Relaxed structures: amorphous SiO2/HfO2 with an oxide layer of 50% Gd and 50% Mg

Each slab has the added oxide between SiO2 below and HfO2 above. Learned potentials melted, quenched and relaxed it. DFT then relaxed only its middle, for up to 12 steps.

A slab (Gd4Hf24Mg4O106Si24), relaxed in r2SCAN:
162
Lattice="10.5 0 0 0 10.5 0 0 0 29" pbc="T T F"
O 6.786 10.088 5.477
O 1.712 0.873 5.605
O 9.535 0.22 5.682
O 4.285 0.281 5.67
O 4.627 8.132 5.736
O 7.779 2.079 6.036
O 3.583 2.873 6.029
O 4.343 5.45 5.984
O 2.183 6.984 6.051
Si 5.308 9.598 6.087
Si 8.001 0.454 6.215
Si 3.167 1.306 6.238
Si 0.483 0.132 6.417
Si 3.774 6.914 6.448
O 9.868 6.897 6.361
O 8.024 4.979 6.628
O 0.832 9.074 6.69
Si 4.42 4.039 6.811
Si 0.841 7.464 6.839
Si 7.532 3.424 6.96
O 5.934 3.531 7.018
Si 8.569 6.41 7.25
O 7.524 7.674 7.492
O 5.565 9.463 7.684
O 7.997 10.326 7.744
O 3.092 1.121 7.843
O 0.487 0.898 7.864
O 3.866 6.94 8.092
Si 7.041 9.083 8.246
O 8.294 2.97 8.311
O 3.903 4.361 8.326
O 1.005 6.893 8.363
Si 1.804 0.98 8.808
O 9.058 6.115 8.761
Si 3.947 5.738 9.199
Si 10.327 6.828 9.538
O 1.865 9.967 9.451
O 5.454 5.864 9.732
O 7.022 8.786 9.833
Si 8.286 3.003 9.921
O 1.772 2.078 9.979
O 9.939 8.249 10.302
O 7.007 3.84 10.42
O 2.927 5.722 10.383
O 8.058 1.499 10.507
O 9.601 3.591 10.707
O 0.489 6.077 10.823
Si 2.641 9.665 10.833
O 4.194 9.947 10.765
Si 6.361 5.229 10.88
O 7.482 6.37 11.111
Si 6.954 7.926 11.228
Si 1.952 6.486 11.396
O 2.341 8.112 11.376
Si 2.175 1.89 11.567
Si 9.618 8.835 11.805
O 9.687 10.459 11.833
O 2.002 0.274 11.896
Si 8.476 1.005 11.993
O 3.653 2.31 11.97
O 5.576 7.958 12.003
O 5.468 4.925 12.188
O 8.087 8.552 12.196
Si 10.1 3.448 12.262
Gd 4.95 0.589 12.432
O 1.086 2.811 12.369
O 7.195 0.708 12.921
O 9.022 2.324 12.886
O 2.366 6.048 12.872
O 10.491 8.239 13.042
O 10.111 4.679 13.278
Gd 3.962 7.706 13.328
O 4.054 9.763 13.831
Hf 5.258 4.352 13.999
Mg 7.313 2.253 14.172
Mg 1.556 4.854 14.248
O 5.317 2.33 14.288
O 7.192 4.148 14.702
Si 0.068 8.013 14.656
O 3.355 3.995 14.784
O 5.125 6.172 14.813
O 0.775 6.592 15.019
Gd 9.19 5.272 15.242
O 9.05 7.692 15.346
O 0.827 9.132 15.508
Mg 3.658 9.915 15.676
O 2.376 1.013 15.801
Hf 3.838 2.343 15.791
O 0.42 4.095 15.936
O 3.666 7.902 15.89
O 6.283 8.109 16.032
Si 5.032 7.095 16.144
O 5.146 0.707 16.353
Hf 7.928 7.905 16.992
Gd 1.63 7.812 17.146
O 7.879 5.82 17.197
O 4.89 3.293 17.262
O 8.183 9.931 17.322
O 2.7 5.818 17.475
O 2.953 9.773 17.542
O 7.481 2.61 17.62
O 2.399 2.697 17.641
O 5.254 6.275 17.566
Hf 1.527 0.725 17.651
Hf 1.143 4.557 17.695
Hf 6.467 0.589 17.781
O 0.112 6.324 17.828
Hf 6.501 4.436 17.906
O 10.183 1.287 18.371
O 0.543 9.432 18.37
O 5.772 9.307 18.473
O 10.268 4.051 19.023
Hf 9.278 9.838 19.05
O 5.079 1.171 19.146
Hf 8.913 2.652 19.096
Hf 3.863 2.792 19.082
Mg 9.212 5.926 19.142
Hf 3.821 6.009 19.081
O 8.447 7.946 19.078
Hf 4.027 9.78 19.172
O 5.133 4.447 19.426
O 2.555 0.928 19.527
O 7.752 4.42 19.54
O 3.055 7.884 19.48
O 7.876 0.849 19.603
O 2.555 4.443 19.604
O 3.8 2.67 21.21
O 9.051 2.665 21.206
O 3.8 6.168 21.209
O 9.049 6.164 21.207
O 3.8 9.666 21.209
O 9.049 9.664 21.207
O 1.272 2.665 21.406
O 6.522 2.665 21.404
O 1.272 6.167 21.404
O 6.521 6.165 21.402
O 1.272 9.667 21.405
O 6.521 9.665 21.403
Hf 2.384 0.917 21.693
Hf 7.634 0.915 21.689
Hf 2.385 4.418 21.693
Hf 7.635 4.415 21.689
Hf 2.386 7.917 21.692
Hf 7.634 7.916 21.69
Hf 5.049 2.665 22.794
Hf 10.297 2.665 22.793
Hf 5.048 6.165 22.793
Hf 10.297 6.164 22.793
Hf 5.048 9.664 22.794
Hf 10.298 9.664 22.794
O 0.943 0.915 23.217
O 3.751 0.918 23.167
O 6.193 0.915 23.216
O 9 0.918 23.165
O 0.941 4.415 23.215
O 3.751 4.422 23.169
O 6.193 4.414 23.215
O 9.001 4.417 23.166
O 0.943 7.916 23.217
O 3.751 7.918 23.168
O 6.194 7.914 23.213
O 9 7.916 23.165

A slab (Gd4Hf24Mg4O106Si24), relaxed in r2SCAN:
162
Lattice="10.5 0 0 0 10.5 0 0 0 28" pbc="T T F"
O 10.209 9.089 5.131
O 7.659 10.104 5.122
O 9.969 1.146 5.219
O 5.818 1.536 5.236
O 5.078 9.391 5.196
O 4.571 6.675 5.312
O 2.568 8.235 5.331
O 1.618 2.688 5.482
Si 6.171 0 5.697
O 4.926 4.071 5.683
O 2.42 5.132 5.723
Si 9.177 10.267 5.652
Si 4.148 8.184 5.786
Si 1.2 8.951 5.845
O 7.561 3.459 5.871
O 1.77 10.483 5.857
Si 0.911 1.338 5.988
Si 6.017 2.934 6.075
Si 4.015 5.354 6.1
Si 1.333 4.062 6.316
O 10.188 4.301 6.323
O 8.131 7.574 6.674
Si 8.727 3.839 6.96
O 0.701 8.116 7.149
O 6.209 0.022 7.327
O 9.097 10.41 7.292
O 4.386 8.223 7.408
O 0.667 1.459 7.587
O 5.759 2.565 7.646
O 4.184 5.686 7.709
Si 7.626 6.594 7.715
O 1.819 3.884 7.838
O 8.077 5.046 7.821
O 8.884 2.545 7.933
Si 9.695 1.157 8.178
Si 5.887 1.155 8.437
Si 4.749 7.035 8.469
O 6.361 6.863 8.679
Si 0.97 7.788 8.684
O 1.547 6.237 8.867
O 4.381 0.954 9.078
Si 1.921 4.692 9.262
O 10.036 7.54 9.489
O 1.864 8.85 9.516
O 6.949 0.952 9.617
O 9.458 1.184 9.79
O 4.296 7.191 10.023
O 1.419 0.825 10.224
O 1.039 3.643 10.215
O 3.272 4.833 10.184
O 5.293 2.948 10.408
Si 4.337 1.674 10.529
Si 8.089 1.613 10.559
O 7.868 8.496 10.598
Si 9.407 8.209 10.844
Si 1.44 9.807 10.801
Si 1.351 2.255 11.024
O 7.759 3.169 10.977
Si 4.287 5.832 10.98
O 5.822 5.252 11.115
O 10.379 9.493 11.053
O 3.001 2.214 11.29
Si 6.255 3.705 11.475
O 4.985 0.642 11.575
Gd 6.458 9.511 11.828
O 8.027 0.769 11.946
O 2.361 9.611 12.137
O 0.38 2.101 12.331
O 9.543 7.489 12.36
O 3.831 6.231 12.482
O 5.923 3.396 13.023
Mg 3.412 8.113 13.091
Gd 3.724 1.02 13.378
Hf 9.41 1.146 13.479
O 7.604 8.834 13.639
O 4.896 9.351 13.597
O 10.045 9.808 13.595
O 2.824 3.018 13.68
Si 9.164 8.392 13.677
Mg 3.945 4.604 13.83
O 2.393 7.766 14.729
O 7.842 1.189 14.752
O 2.185 5.091 14.871
Mg 6.38 2.821 14.988
O 0.009 1.437 15.105
Hf 1.453 2.988 15.058
O 9.636 7.927 15.143
O 2.458 0.969 15.226
O 5.039 1.306 15.2
Gd 6.375 9.988 15.234
Gd 1.196 9.678 15.27
O 10.262 4.06 15.481
O 5.012 4.284 15.493
Si 2.102 6.477 15.669
Mg 9.174 1.015 16.694
O 0.84 6.872 16.651
O 7.669 3.036 16.778
Hf 3.781 0.967 16.864
O 2.5 2.977 16.858
O 7.992 9.515 16.887
O 3.126 6.161 16.976
O 2.743 9.685 16.991
Hf 9.343 4.248 17.157
Hf 4.158 4.355 17.217
O 8.456 6.186 17.161
Hf 9.48 8.006 17.219
O 0.066 9.882 17.178
O 5.406 10.352 17.34
O 10.213 2.37 17.807
O 4.888 2.462 17.859
O 5.839 7.806 18.208
O 5.708 4.803 18.345
O 0.399 4.756 18.4
Hf 6.776 9.563 18.522
Hf 6.754 2.84 18.555
Hf 1.404 2.939 18.621
Hf 6.994 6.314 18.6
Hf 1.7 6.367 18.559
Hf 1.603 9.563 18.583
O 0.315 7.908 18.781
O 2.463 1.052 18.87
O 7.663 1.028 18.957
O 8.109 4.383 19.082
O 2.839 4.513 19.057
O 2.815 8.017 19.126
O 8.219 8.05 19.062
O 1.605 2.765 20.687
O 6.855 2.768 20.691
O 1.61 6.268 20.69
O 6.858 6.266 20.69
O 1.607 9.77 20.69
O 6.858 9.769 20.692
O 4.133 2.767 20.889
O 9.384 2.766 20.887
O 4.137 6.266 20.888
O 9.386 6.267 20.885
O 4.136 9.767 20.888
O 9.385 9.767 20.894
Hf 3.022 1.016 21.173
Hf 8.273 1.017 21.177
Hf 3.023 4.517 21.174
Hf 8.272 4.516 21.174
Hf 3.024 8.017 21.174
Hf 8.274 8.016 21.176
Hf 0.359 2.765 22.275
Hf 5.608 2.766 22.278
Hf 0.359 6.265 22.275
Hf 5.61 6.265 22.277
Hf 0.362 9.765 22.278
Hf 5.61 9.767 22.277
O 1.658 1.018 22.647
O 6.906 1.018 22.649
O 1.655 4.516 22.645
O 6.905 4.515 22.647
O 1.657 8.018 22.646
O 6.907 8.015 22.648
O 4.465 1.017 22.7
O 9.716 1.018 22.702
O 4.463 4.517 22.703
O 9.714 4.517 22.698
O 4.466 8.017 22.699
O 9.716 8.014 22.702

A slab (Gd4Hf24Mg4O106Si24), relaxed in r2SCAN:
162
Lattice="10.5 0 0 0 10.5 0 0 0 29" pbc="T T F"
O 7.376 3.233 5.137
O 6.539 0.26 5.545
Si 7.037 1.801 5.922
O 9.09 5.178 6.037
O 6.461 5.6 6.091
Si 7.638 4.477 6.178
O 8.537 1.467 6.45
O 10.352 9.984 6.506
O 4.227 7.091 6.551
O 6.605 8.215 6.609
O 0.634 2.072 6.73
O 5.668 2.308 6.662
O 10.481 7.232 6.765
Si 6.073 9.755 6.761
Si 5.798 6.813 6.92
O 4.453 9.65 6.898
Si 9.944 0.983 7.036
O 2.06 8.692 7.032
O 3.15 3.108 7.127
O 0.946 4.693 7.139
Si 10.15 5.696 7.162
Si 0.469 8.68 7.282
Si 3.575 8.362 7.368
Si 1.544 3.213 7.468
O 7.687 3.846 7.676
Si 4.573 2.698 7.788
O 6.627 10.364 8.177
O 5.784 6.479 8.527
O 9.738 0.863 8.637
O 4.537 1.378 8.743
O 5.279 3.87 8.702
O 9.519 5.755 8.655
O 0.088 8.867 8.864
O 3.736 7.984 8.957
O 1.504 2.949 9.055
Si 6.876 3.673 9.06
Si 5.978 0.838 9.309
O 6.976 2.124 9.505
Si 4.824 7.018 9.737
Si 10.166 10.237 9.678
O 7.531 4.717 10.097
Si 8.822 5.72 10.134
O 0.908 0.498 10.411
Si 1.581 2.039 10.467
O 8.331 7.201 10.615
O 6.02 0.167 10.716
O 4.388 5.773 10.681
O 5.406 8.134 10.743
O 9.044 9.767 10.713
O 3.036 1.583 11.094
O 9.913 5.156 11.175
O 0.874 2.993 11.534
Si 8.557 8.478 11.617
Si 5.739 9.403 11.641
Si 10.372 4.045 12.28
Si 4.263 5.92 12.341
O 7.164 9.013 12.339
O 3.068 7.04 12.435
Gd 1.562 8.629 12.395
O 4.544 10.099 12.536
Si 3.359 0.908 12.567
O 9.78 8.17 12.615
O 9.044 3.172 12.712
O 5.753 6.333 12.84
O 2.058 0.136 13.114
O 3.721 4.782 13.385
O 0.583 4.813 13.521
O 3.971 2.006 13.576
Mg 2.138 6.026 13.966
Si 9.055 2.386 14.147
O 7.977 1.206 14.339
O 1.268 7.775 14.253
O 0.101 2.032 14.419
Si 6.31 6.634 14.361
O 7.886 6.938 14.39
Gd 5.735 0.918 14.475
Hf 9.8 7.552 14.771
O 5.406 7.862 14.895
O 8.683 3.557 15.275
Hf 3.939 3.79 15.336
O 5.957 5.331 15.292
O 3.648 10.281 15.413
Gd 1.223 0.341 15.483
O 9.801 9.345 15.487
O 5.683 2.769 15.618
Gd 0.55 3.971 15.771
O 2.58 5.359 15.762
O 2.491 2.577 15.936
Mg 8.443 0.103 16.068
O 10.271 6.193 16.085
O 6.405 10.218 16.221
Hf 4.729 9.02 16.329
Hf 7.138 4.097 16.383
O 9.956 1.271 16.801
O 4.34 4.505 17.436
O 1.665 9.927 17.585
O 8.234 5.18 17.686
Hf 2.818 5.915 17.771
O 4.054 7.596 17.808
O 1.117 4.54 17.867
O 7.105 2.869 17.996
O 8.249 0.24 18.146
Mg 6.296 0.948 18.092
Mg 10.08 6.212 18.099
O 4.586 10.101 18.059
Si 9.803 1.109 18.439
O 4.69 1.996 18.387
Hf 2.953 0.971 18.474
O 0.984 1.588 18.627
O 1.47 7.149 18.601
O 9.624 8.044 18.828
O 6.575 7.918 18.997
Hf 1.005 8.938 19.176
O 9.458 2.517 19.278
Hf 4.522 3.733 19.317
Hf 8.071 4.053 19.325
Hf 4.867 8.753 19.434
Hf 8.077 9.121 19.392
Hf 0.933 3.435 19.48
O 2.803 2.596 19.748
O 3.034 5.153 19.718
O 9.988 10.416 19.755
O 6.257 4.748 19.896
O 9.883 5.002 19.872
O 2.824 10.024 19.901
O 6.304 10.282 19.918
O 1.101 3.811 21.495
O 4.596 3.812 21.494
O 8.098 3.817 21.489
O 1.096 9.063 21.492
O 4.604 9.064 21.49
O 8.095 9.065 21.493
O 1.097 1.088 21.692
O 4.601 1.088 21.686
O 8.099 1.093 21.677
O 1.101 6.337 21.688
O 4.598 6.339 21.684
O 8.098 6.34 21.685
Hf 2.849 5.223 21.98
Hf 6.347 5.224 21.975
Hf 9.848 5.226 21.975
Hf 2.848 10.475 21.975
Hf 6.351 10.472 21.975
Hf 9.846 10.475 21.976
Hf 1.098 2.561 23.08
Hf 4.6 2.557 23.077
Hf 8.098 2.559 23.072
Hf 1.099 7.809 23.076
Hf 4.6 7.809 23.075
Hf 8.098 7.809 23.076
O 6.347 3.85 23.445
O 9.847 3.853 23.447
O 2.849 9.102 23.444
O 9.843 9.102 23.448
O 2.85 1.41 23.503
O 6.353 1.408 23.5
O 9.844 1.411 23.503
O 2.848 3.851 23.454
O 2.85 6.661 23.503
O 6.347 6.659 23.502
O 9.848 6.661 23.501
O 6.348 9.101 23.451

A slab (Gd4Hf24Mg4O106Si24), relaxed in r2SCAN:
162
Lattice="10.5 0 0 0 10.5 0 0 0 29" pbc="T T F"
O 6.931 1.698 5.44
O 6.355 4.455 5.67
O 7.755 9.486 5.664
O 8.863 3.273 5.789
O 6.727 7.056 5.939
O 9.401 7.14 6.027
Si 7.271 3.165 6.084
Si 6.895 0.259 6.242
O 5.298 10.439 6.244
O 0.881 2.665 6.277
Si 8.002 7.991 6.326
O 4.234 6.1 6.354
Si 5.842 5.8 6.485
O 1.516 6.285 6.493
O 3.029 1.208 6.862
Si 10.006 3.238 6.926
O 3.01 3.944 6.885
Si 10.464 6.344 7.033
Si 2.876 5.554 7.078
Si 2.219 2.569 7.196
Si 4.367 0.51 7.447
O 10.113 4.796 7.372
O 7.133 3.147 7.697
O 7.339 0.576 7.8
O 8.03 8.326 7.911
O 6.109 5.636 8.072
O 9.803 2.257 8.245
O 5.075 1.674 8.35
O 4.183 9.731 8.41
O 10.271 7.116 8.457
Si 6.678 1.872 8.567
O 2.779 5.827 8.678
O 1.797 2.549 8.776
Si 8.895 7.682 9.116
Si 0.397 2.765 9.49
Si 6.334 6.379 9.482
O 5.715 7.867 9.457
O 7.943 6.489 9.72
Si 4.607 8.987 9.776
O 0.606 4.363 9.943
O 7.143 1.926 10.098
Si 1.889 5.44 10.055
O 9.033 8.799 10.258
O 3.389 8.275 10.516
O 5.583 5.527 10.622
O 0.39 1.74 10.729
O 1.37 6.779 10.843
O 5.236 10.089 10.794
O 1.17 9.523 10.944
O 3.003 4.736 11.001
O 4.961 3.003 11.059
Si 4.546 4.545 11.379
Si 2.042 8.18 11.417
Si 6.397 2.391 11.456
Si 0.624 0.386 11.634
Si 8.785 9.214 11.79
O 9.47 0.19 11.983
O 7.321 3.535 12.11
O 7.248 9.242 12.286
Si 5.844 10.097 12.299
O 6.291 1.173 12.522
O 8.513 5.959 12.593
O 9.626 8.277 12.771
O 4.736 4.758 12.946
O 1.35 0.682 13.018
O 2.346 8.219 13.002
Si 8.012 4.533 13.163
O 4.896 9.532 13.445
O 9.372 3.812 13.613
Si 9.328 6.96 13.635
Gd 9.469 1.629 13.904
Mg 2.937 10.115 13.946
O 0.236 6.425 14.204
O 6.935 4.821 14.413
Si 5.231 4.863 14.485
Mg 0.283 4.545 14.678
O 8.26 7.137 14.845
O 2.165 4.602 15.013
O 4.685 6.308 14.961
Gd 2.355 6.911 15.021
O 9.557 10.318 15.048
O 3.651 1.143 15.056
O 7.787 1.822 15.294
O 4.763 3.526 15.26
Gd 6.007 8.249 15.26
O 0.813 2.09 15.423
Mg 5.672 1.631 15.568
Hf 2.809 2.799 15.619
O 2.11 9.22 15.723
O 6.371 10.247 15.916
O 9.721 4.527 16.291
Hf 0.614 10.493 16.298
Hf 8.028 5.783 16.441
Hf 8.153 0.269 16.52
O 7.17 7.517 17.044
O 4.628 8.263 16.98
O 6.389 4.943 17.197
O 9.697 9.31 17.227
O 9.8 1.37 17.367
O 2.157 6.983 17.393
O 5.659 2.071 17.582
O 2.256 2.695 17.551
Hf 0.141 3.243 17.562
Hf 3.02 8.842 17.854
O 9.119 6.377 18.068
O 1.607 10.39 18.076
O 7.628 0.047 18.573
O 8.966 3.438 18.593
Gd 5.709 6.933 18.67
Hf 5.738 3.803 18.768
Hf 9.113 8.263 18.754
O 0.689 4.828 18.94
O 4.101 5.111 18.883
O 3.997 10.417 18.892
Hf 5.803 0.815 19.121
Hf 2.316 6.015 19.126
Hf 2.396 1.401 19.152
Mg 8.96 1.531 19.244
O 3.589 7.723 19.514
O 0.538 2.185 19.588
O 7.108 5.082 19.602
Hf 9.079 5.092 19.577
O 4.106 2.437 19.657
O 7.033 2.388 19.713
O 0.306 7.781 19.656
O 7.388 7.952 19.709
O 2.122 1.176 21.258
O 5.625 1.177 21.257
O 9.121 1.17 21.255
O 2.117 6.425 21.256
O 5.623 6.427 21.253
O 9.126 6.42 21.253
O 2.123 3.701 21.446
O 5.622 3.702 21.444
O 9.122 3.696 21.45
O 9.124 8.947 21.446
O 2.123 8.951 21.447
O 5.622 8.953 21.445
Hf 0.373 2.582 21.738
Hf 3.872 2.585 21.739
Hf 7.371 2.583 21.74
Hf 0.372 7.831 21.739
Hf 3.871 7.837 21.736
Hf 7.372 7.834 21.734
Hf 2.122 5.169 22.837
Hf 5.623 5.17 22.835
Hf 9.123 5.168 22.838
Hf 2.123 10.418 22.839
Hf 5.623 10.419 22.838
Hf 9.123 10.416 22.838
O 0.37 1.208 23.21
O 3.873 1.21 23.209
O 7.373 1.21 23.214
O 0.37 6.458 23.214
O 3.871 6.461 23.206
O 7.372 6.461 23.206
O 0.374 4.017 23.264
O 3.873 4.02 23.264
O 7.369 4.02 23.264
O 0.373 9.267 23.266
O 3.874 9.268 23.265
O 7.372 9.268 23.261

A slab (Gd4Hf24Mg4O106Si24), relaxed in r2SCAN:
162
Lattice="10.5 0 0 0 10.5 0 0 0 29" pbc="T T F"
O 0.493 5.216 5.432
O 2.573 7.153 5.62
O 10.473 7.84 5.875
O 10.097 2.412 6.036
Si 1.056 6.641 6.058
O 5.292 7.533 6.14
O 3.752 9.564 6.172
O 7.954 8.522 6.285
Si 0.107 3.94 6.424
O 7.368 5.939 6.5
Si 3.743 7.962 6.472
O 5.491 1.182 6.639
Si 6.806 7.455 6.755
Si 9.496 8.738 6.827
O 10.063 10.273 6.762
O 2.925 1.389 6.911
Si 4.159 0.345 7.064
Si 9.605 1.288 7.144
O 1.523 3.655 7.128
O 8.011 1.134 7.172
O 6.892 3.44 7.293
O 9.396 4.462 7.362
Si 7.82 4.749 7.525
Si 6.64 1.864 7.57
O 1.114 6.364 7.65
Si 2.595 2.684 7.802
O 3.295 7.754 8.037
O 3.906 3.559 8.121
O 6.683 7.696 8.367
O 9.544 8.254 8.389
O 10.08 1.79 8.638
O 5.128 5.672 8.589
O 4.412 10.347 8.601
Si 2.109 6.927 8.782
O 7.615 5.301 9.044
O 6.284 1.548 9.135
O 2.072 2.208 9.238
Si 4.027 4.717 9.242
Si 6.416 6.373 9.252
O 2.704 5.643 9.557
Si 5.256 0.507 9.809
Si 0.574 2.226 9.839
O 1.164 7.692 9.826
Si 10.101 8.151 9.911
O 0.089 3.625 10.516
O 4.342 4.213 10.725
O 10.094 9.542 10.746
O 6.075 9.95 10.724
O 4.25 1.346 10.783
O 6.271 6.535 10.833
O 9.198 7.153 10.81
O 0.701 1.265 11.107
O 2.129 9.482 11.589
Si 0.738 10.26 11.662
Si 10.452 3.829 12.143
Si 4.413 1.709 12.327
Si 6.495 5.766 12.255
Si 6.297 9.989 12.345
O 6.985 4.262 12.447
Si 9.259 6.773 12.41
Gd 3.321 4.854 12.511
O 9.899 5.299 12.45
O 5.92 1.104 12.72
O 9.477 2.759 12.879
O 1.404 3.614 12.879
O 7.668 6.733 12.988
O 5.136 9.073 13.021
O 7.737 9.847 12.955
O 4.476 3.123 13.118
O 5.13 6.125 13.075
O 3.296 1.024 13.267
O 10.125 7.743 13.307
O 0.439 10.485 13.292
Gd 2.954 9.357 13.501
Gd 7.422 2.575 13.68
Mg 9.36 9.385 13.801
Mg 0.419 1.916 14.016
Mg 5.867 7.597 14.183
O 3.388 4.811 15.012
Gd 3.696 2.367 15.116
O 9.211 1.594 15.182
O 3.786 7.604 15.18
O 3.233 10.418 15.546
O 6.114 9.033 15.595
O 6.027 2.317 15.664
O 1.523 2.216 15.776
Si 4.045 6.049 15.799
O 8.967 9.437 15.799
O 5.694 6.005 15.924
Si 9.109 0.474 16.279
Hf 4.324 9.211 16.483
Hf 7.346 8.87 17.119
O 7.815 0.59 17.301
O 3.341 6.207 17.311
O 8.192 7.111 17.313
O 10.287 0.504 17.475
O 7.73 3.954 17.512
O 5.158 0.398 17.6
Hf 6.402 2.295 17.587
Hf 1.086 2.288 17.671
O 5.248 3.991 17.723
O 10.498 4.09 17.714
Hf 6.627 5.682 17.765
O 0.515 7.426 17.922
O 5.66 7.762 17.871
O 2.456 3.658 18.187
Hf 1.393 5.618 18.185
O 3.12 8.935 18.184
Mg 1.202 9.447 18.177
O 2.218 0.84 18.549
O 8.115 9.16 19.016
Hf 9.032 3.943 19.147
Hf 9.334 7.408 19.127
Hf 4.01 0.373 19.227
Hf 4.129 7.441 19.195
Hf 9.036 0.513 19.283
O 7.844 2.163 19.294
Hf 4.016 4.153 19.261
O 8.037 5.735 19.351
O 4.91 2.222 19.589
O 10.401 2.182 19.602
O 5.343 5.751 19.585
O 2.74 5.855 19.646
O 0.015 5.664 19.723
O 0.001 9.323 19.726
O 4.995 9.216 19.845
O 4.02 0.482 21.339
O 9.271 0.479 21.335
O 4.021 3.986 21.342
O 9.272 3.981 21.331
O 4.02 7.482 21.342
O 9.269 7.48 21.332
O 1.3 0.479 21.539
O 6.55 0.478 21.526
O 1.302 3.978 21.536
O 6.551 3.979 21.527
O 1.301 7.481 21.537
O 6.547 7.476 21.534
Hf 0.188 2.228 21.821
Hf 5.435 2.228 21.817
Hf 0.188 5.729 21.817
Hf 5.433 5.726 21.825
Hf 0.187 9.228 21.82
Hf 5.435 9.229 21.819
Hf 2.774 0.479 22.927
Hf 8.021 0.476 22.918
Hf 2.773 3.978 22.928
Hf 8.023 3.976 22.916
Hf 2.773 7.479 22.929
Hf 8.024 7.475 22.918
O 4.071 2.232 23.294
O 6.877 2.226 23.34
O 9.319 2.231 23.291
O 1.627 5.729 23.348
O 4.07 5.729 23.303
O 6.878 5.724 23.346
O 9.319 5.726 23.288
O 4.072 9.231 23.298
O 6.879 9.229 23.341
O 9.32 9.225 23.292
O 1.628 2.229 23.353
O 1.629 9.229 23.352

A slab (Gd4Hf24Mg4O106Si24), relaxed in r2SCAN:
162
Lattice="10.5 0 0 0 10.5 0 0 0 29" pbc="T T F"
O 1.396 0.926 5.446
O 4.021 1.155 5.488
O 2.792 8.955 5.493
O 6.609 2.054 5.642
O 0.823 3.657 5.752
Si 2.76 0.124 5.906
O 9.337 1.757 5.894
O 4.261 6.503 5.943
O 4.731 3.863 6.016
Si 0.438 2.083 6.136
Si 5.057 2.26 6.174
O 1.676 6.366 6.341
Si 2.963 7.455 6.324
Si 7.914 2.068 6.647
O 9.622 5.495 6.553
Si 0.707 5.04 6.69
Si 5.08 5.308 6.741
O 6.716 5.609 6.754
Si 8.201 5.135 7.323
O 8.079 3.522 7.351
O 2.84 0.066 7.526
O 0.707 1.94 7.718
O 7.493 1.018 7.837
O 5.08 1.998 7.787
O 3.342 8.028 7.801
O 5.368 9.921 8.1
O 1.086 4.467 8.202
O 4.499 5.243 8.271
Si 3.788 9.513 8.294
Si 6.01 0.874 8.516
O 8.447 5.785 8.78
Si 0.792 3.009 8.921
O 2.159 2.785 9.82
Si 4.296 5.834 9.787
O 3.565 9.458 9.888
O 10.092 2.622 9.963
O 6.11 0.996 10.12
O 2.715 6.301 10.085
O 5.083 7.293 10.093
Si 8.704 6.388 10.217
O 8.973 7.986 10.27
O 9.854 10.477 10.523
O 4.848 4.737 10.787
O 9.984 5.55 10.784
O 0.926 8.279 10.943
Si 4.386 8.5 10.912
Si 9.957 8.983 11.111
Si 10.088 1.481 11.181
O 7.481 6.074 11.234
O 3.775 1.17 11.259
Si 2.474 2.169 11.298
Si 2.055 7.171 11.293
Si 5.272 0.656 11.456
O 1.136 1.372 11.744
O 5.353 9.521 11.781
O 3.312 7.952 12
O 9.054 1.803 12.345
Si 10.409 5.468 12.338
O 2.924 3.219 12.416
O 1.396 6.147 12.367
O 5.935 1.402 12.749
Gd 5.026 3.987 12.736
O 9.526 9.033 12.691
Si 7.647 6.046 12.837
O 0.147 4.088 13.077
O 9.256 6.275 13.178
Mg 2.083 4.539 13.538
O 7.232 4.589 13.452
O 6.784 7.113 13.637
O 3.931 5.476 13.691
O 7.415 9.961 14.043
Mg 5.737 8.639 14.118
Si 6.402 0.795 14.25
Gd 8.979 2.978 14.209
Si 8.995 9.422 14.168
O 5.057 0.006 14.765
O 9.93 0.151 14.779
O 7.109 1.963 15.03
O 1.231 6.425 15.004
O 9.054 8.214 15.242
O 2.215 4.019 15.381
Gd 6.663 5.788 15.641
Mg 3.331 0.133 15.703
Gd 3.307 6.011 15.704
O 5.112 7.696 15.743
O 8.742 5.007 15.794
O 1.671 9.373 15.838
Si 0.616 0.142 15.898
O 1.715 1.342 15.862
Hf 10.1 6.538 15.876
O 5.094 4.371 16.018
O 10.05 2.772 16.208
Hf 1.53 3.195 16.93
O 7.084 7.161 17.418
O 0.011 10.409 17.422
O 0.13 5.106 17.495
O 3.702 10.018 17.549
O 3.236 7.531 17.58
O 10.476 7.71 17.558
Hf 5.308 8.435 17.608
O 6.889 9.768 17.631
Hf 9.014 3.698 17.692
O 3.236 4.874 17.726
O 7.009 4.421 17.796
O 3.207 2.317 17.885
Hf 4.907 3.676 17.863
Hf 1.724 8.818 17.926
Mg 8.556 8.584 17.988
O 8.445 1.882 18.563
O 0.371 2.679 18.648
O 5.485 1.895 18.765
Hf 6.983 0.581 19.114
Hf 3.708 0.793 19.103
Hf 7.052 6.021 19.143
Hf 10.26 0.939 19.167
Hf 0.01 6.228 19.234
Hf 3.295 6.184 19.229
O 5.243 7.181 19.158
O 8.694 7.194 19.407
O 1.74 10.337 19.431
O 1.645 7.516 19.491
O 5.117 4.725 19.605
O 8.868 4.704 19.568
O 8.747 10.029 19.624
O 5.213 9.994 19.666
O 1.681 4.974 19.751
O 3.477 0.716 21.275
O 6.967 0.716 21.276
O 10.467 0.716 21.273
O 3.475 5.964 21.274
O 6.969 5.966 21.274
O 10.472 5.967 21.273
O 3.473 3.434 21.464
O 6.976 3.436 21.466
O 10.472 3.436 21.462
O 3.471 8.686 21.473
O 6.965 8.685 21.475
O 10.467 8.687 21.476
Hf 1.723 4.55 21.751
Hf 5.224 4.552 21.751
Hf 8.723 4.55 21.752
Hf 1.719 9.798 21.757
Hf 5.219 9.802 21.762
Hf 8.716 9.799 21.759
Hf 3.471 1.964 22.858
Hf 6.971 1.964 22.86
Hf 10.47 1.963 22.856
Hf 3.47 7.21 22.862
Hf 6.966 7.21 22.863
Hf 10.468 7.209 22.862
O 1.719 0.664 23.229
O 5.22 0.667 23.239
O 8.717 0.664 23.232
O 1.719 5.91 23.229
O 5.22 5.913 23.233
O 8.72 5.912 23.231
O 1.72 3.106 23.276
O 5.222 3.11 23.277
O 8.724 3.108 23.282
O 1.719 8.353 23.285
O 5.216 8.357 23.291
O 8.715 8.354 23.287
